Relaxed structures: P21/c NdPO4(011) on I41/amd SrCu2O2(101)

1 cell of NdPO4(011) on 2 of SrCu2O2(101), with [100] along [1-1-1]; the film is strained by +2.3% and −2.5% in the plane and −0.4% along its normal. The learned potential PET-MAD placed the film on the substrate, for up to three pairs of terminations. DFT then relaxed up to 6 Å on each side of the interface, with the rest of the substrate held and the rest of the film rigid, and the same atoms of each slab alone.

The interface (32 Cu, 16 Nd, 96 O, 16 P and 16 Sr atoms), relaxed in r2SCAN+rVV10:
176
Lattice="2.7091 5.6133 0 -8.1273 5.6133 0 0 0 53.76" pbc="T T F"
O -5.404 5.198 7.358
Sr -2.506 5.22 7.431
O -0.014 5.236 7.474
Sr 2.47 5.197 7.463
Cu -2.707 9.008 7.721
O -2.71 3.354 8.882
O -5.415 8.912 8.88
Cu -4.105 7.657 9.127
Cu -1.287 7.694 9.124
Cu -1.373 2.161 9.182
Cu -0.017 4.924 9.23
Cu -5.417 5.291 9.203
Cu -6.743 7.701 9.182
O -0.027 0.99 9.564
O -2.678 6.592 9.574
Sr -2.722 4.644 11.013
O -5.419 4.697 10.993
Sr -5.41 10.261 10.999
O 0 4.635 11.051
Cu -5.411 6.414 11.591
Cu -0.006 6.375 11.597
O -2.732 2.499 12.17
Sr -0.009 2.509 12.151
O -5.394 8.142 12.182
Sr -2.705 8.15 12.155
O 0 0.395 13.355
O -2.709 6.008 13.355
Cu -2.709 2.114 13.955
Cu -6.773 4.92 13.955
Cu -4.064 4.92 13.955
Cu -1.355 4.92 13.955
Cu 1.355 4.92 13.955
Cu -5.418 7.727 13.955
O -5.418 3.832 14.554
O 0 3.832 14.554
Sr 0 1.691 15.734
O -5.418 7.293 15.741
Sr -2.709 7.304 15.734
O 0 7.293 15.741
Cu -2.709 3.421 16.327
Cu -5.418 9.034 16.327
Sr -5.418 5.151 16.921
O -2.709 5.163 16.914
Sr 0 5.151 16.921
O -5.418 10.776 16.914
O 0 3.01 18.101
O -2.709 8.623 18.101
Cu -1.355 1.922 18.7
Cu -2.709 4.729 18.7
Cu -6.773 7.535 18.7
Cu -4.064 7.535 18.7
Cu -1.355 7.535 18.7
Cu -5.418 10.342 18.7
O -5.418 6.447 19.3
O 0 6.447 19.3
Sr -5.402 4.301 20.486
O -2.724 4.326 20.495
Sr -0.027 4.328 20.495
O -5.383 9.94 20.477
Cu -0.022 0.429 21.094
Cu -2.712 6.058 21.094
O -0.071 2.184 21.581
Sr -5.443 7.781 21.566
Sr -2.711 2.146 21.684
O -2.706 7.786 21.688
O -5.325 5.732 22.935
O -0.106 5.758 23.096
Cu 0.042 2.1 23.406
Cu 1.354 4.692 23.412
Cu -1.399 4.544 23.537
Cu -6.712 4.669 23.483
Cu -2.761 7.539 23.511
Cu -4.053 4.576 23.592
O -5.386 9.142 23.655
O -2.732 3.369 23.933
Sr -5.334 7.214 25.013
O 0.302 1.901 25.163
Sr -0.356 7.032 25.285
O -2.841 7.333 25.363
Cu -2.771 9.274 25.382
O 1.399 5.436 26.255
O -5.83 8.703 27.007
Nd 0.095 1.593 27.255
P 1.554 4.393 27.342
O -5.42 3.916 27.505
O 0.145 3.977 27.838
O -2.203 2.377 27.941
O -5.843 6.348 27.975
O 2.413 5.051 28.447
P -5.282 5.034 28.545
O -1.732 6.911 28.5
Nd -4.034 7.905 28.647
O -3.826 5.414 28.891
P -0.38 7.394 29.061
Nd -1.591 4.539 29.302
O -0.039 1.854 29.704
O 0.196 6.141 29.734
O -6.001 4.541 29.836
O -3.22 2.912 30.106
O -5.868 8.508 30.244
P 0.863 2.499 30.75
Nd 2.278 5.301 30.782
O -3.123 7.633 30.904
O 0.15 3.82 31.173
O -2.407 5.252 31.542
O -7.185 7.042 31.841
Nd -4.539 3.795 31.927
P -3.062 6.579 32.006
O -4.47 6.212 32.464
O 0.814 6.245 32.5
O -4.189 10.127 32.702
O -2.449 2.998 32.999
O -2.166 7.158 33.122
O 1.713 3.604 33.347
Nd -0.641 4.559 33.46
P -1.886 1.713 33.579
P -5.027 9.576 33.887
Nd -6.271 6.729 34.005
O -0.501 2.072 34.121
O -4.748 4.125 34.345
O -4.467 8.292 34.469
O -0.015 6.772 34.763
O -2.443 5.071 35
O -5.017 10.658 34.965
P -3.866 4.717 35.454
Nd -2.371 7.468 35.534
O 0.392 4.239 35.649
O -4.533 6.027 35.892
O -7.042 7.502 36.311
O -3.845 3.678 36.562
Nd 1.627 6.06 36.672
P 0.417 3.196 36.753
O -1.007 2.841 37.207
O -3.851 8.487 37.243
O -0.726 6.755 37.445
O -7.113 5.239 37.742
O 1.297 3.786 37.864
O -2.951 5.846 38.09
Nd -5.306 6.801 38.203
P -3.842 9.568 38.322
P -1.564 6.204 38.63
Nd -2.808 3.357 38.748
O -5.165 4.313 38.864
O 1.424 6.367 39.088
O -1.004 4.92 39.212
O -4.68 9.014 39.506
O -7.107 7.313 39.743
O -1.554 7.287 39.708
P -0.395 1.337 40.213
Nd 1.083 4.106 40.351
O -4.316 6.46 40.454
O -1.055 2.651 40.689
O -3.592 4.102 41.164
O -0.325 0.305 41.33
Nd -3.028 8.251 41.517
P -4.31 5.415 41.557
O -5.731 5.051 41.987
O -0.244 5.011 42.201
O -5.514 8.953 42.36
O -0.974 7.376 42.618
O -3.488 6.037 42.695
Nd -1.872 3.35 43.066
O 0.425 2.465 43.267
P -0.387 6.113 43.273
Nd -7.508 5.578 43.648
P -6.261 8.477 43.647
O 0.968 6.576 43.83
O -3.15 8.601 43.966
O -5.666 7.163 44.181
O -1.327 5.518 44.336
O -6.176 9.583 44.676
O -3.576 3.816 44.808
Nd -3.597 6.324 45.08
P -5.06 3.533 45.19
O -5.638 4.92 45.531
O -2.49 8.082 46.268

The strained slab of P21/c NdPO4(011) alone (16 Nd, 64 O and 16 P atoms), relaxed in r2SCAN+rVV10:
96
Lattice="2.7091 5.6133 0 -8.1273 5.6133 0 0 0 33.6" pbc="T T F"
O 1.755 5.522 6.816
O -5.946 8.673 7.582
P 1.603 4.455 7.891
Nd 0.156 1.644 7.999
O -5.5 3.955 8.309
O 0.115 4.146 8.262
O -2.093 2.43 8.704
O -5.914 6.406 8.82
O 2.394 5.037 9.102
O -1.709 6.992 9.194
P -5.328 5.07 9.319
Nd -4.073 7.953 9.377
O -3.853 5.464 9.601
P -0.349 7.453 9.756
Nd -1.594 4.62 9.925
O 0.05 1.88 10.312
O 0.212 6.179 10.42
O -6.017 4.612 10.646
O -3.198 2.971 10.803
O -5.843 8.55 10.98
P 0.875 2.534 11.43
Nd 2.279 5.329 11.46
O -3.125 7.66 11.6
O 0.132 3.841 11.815
O -2.406 5.283 12.226
O -7.227 7.078 12.515
Nd -4.539 3.823 12.616
P -3.065 6.603 12.698
O -4.476 6.238 13.159
O 0.807 6.27 13.194
O -4.195 10.152 13.396
O -2.455 3.023 13.694
O -2.172 7.183 13.816
O 1.707 3.629 14.042
Nd -0.648 4.585 14.154
P -1.893 1.739 14.273
P -5.034 9.601 14.582
Nd -6.277 6.754 14.7
O -0.507 2.097 14.816
O -4.755 4.151 15.04
O -4.473 8.317 15.164
O -0.022 6.797 15.457
O -2.449 5.096 15.695
O -5.024 10.684 15.659
P -3.873 4.742 16.148
Nd -2.377 7.493 16.228
O 0.386 4.264 16.343
O -4.54 6.053 16.587
O -7.048 7.527 17.006
O -3.851 3.703 17.256
P 0.41 3.222 17.448
Nd 1.62 6.085 17.367
O -1.013 2.866 17.902
O -3.857 8.512 17.937
O -0.733 6.781 18.139
O -7.12 5.264 18.437
O 1.291 3.811 18.559
O -2.958 5.871 18.785
Nd -5.312 6.826 18.897
P -3.848 9.594 19.016
P -1.571 6.229 19.325
Nd -2.815 3.382 19.443
O -5.172 4.339 19.559
O 1.417 6.392 19.782
O -1.01 4.946 19.907
O -4.686 9.039 20.2
O -7.114 7.338 20.438
O -1.561 7.312 20.402
P -0.402 1.362 20.907
Nd 1.077 4.132 21.046
O -4.323 6.486 21.148
O -1.062 2.676 21.384
O -3.599 4.127 21.858
O -0.331 0.33 22.024
Nd -3.034 8.276 22.211
P -4.316 5.44 22.251
O -5.738 5.076 22.682
O -0.25 5.036 22.896
O -5.52 8.978 23.055
O -0.98 7.401 23.313
O -3.495 6.062 23.39
Nd -1.878 3.375 23.761
O 0.418 2.491 23.962
P -0.393 6.138 23.968
Nd -7.514 5.604 24.343
P -6.267 8.502 24.342
O 0.961 6.601 24.524
O -3.156 8.627 24.661
O -5.672 7.188 24.875
O -1.334 5.543 25.031
O -6.183 9.608 25.37
O -3.583 3.841 25.503
Nd -3.604 6.35 25.775
P -5.067 3.558 25.885
O -5.644 4.945 26.226
O -2.496 8.107 26.962
